Relaxed point defects in BaPd5 (P6/mmm)

Each is one defect in a periodic cell, named by the atoms that it adds and removes. Nearby atoms may have rearranged, and its site needn't be the most stable one. Unless it was free, the lattice is the bulk crystal's, which may come from another functional.

One interstitial H atom (Ba2HPd10), relaxed in r2SCAN with the lattice free:
13
Lattice="2.7647 4.7886 0 2.8371 -4.8304 0 0 0 -8.7637" pbc="T T T"
H 1.367 2.366 -8.32
Pd 2.786 -0.05 -6.576
Pd 4.168 2.345 -6.576
Pd 1.367 2.366 -6.58
Pd 2.814 -1.662 -4.413
Pd 2.757 1.563 -4.413
Ba 2.749 4.76 -4.405
Pd 2.786 -0.05 -2.256
Pd 4.168 2.345 -2.256
Pd 1.367 2.366 -2.22
Pd 2.711 -1.603 -0.05
Pd 2.86 1.504 -0.05
Ba 2.749 4.76 -0.047
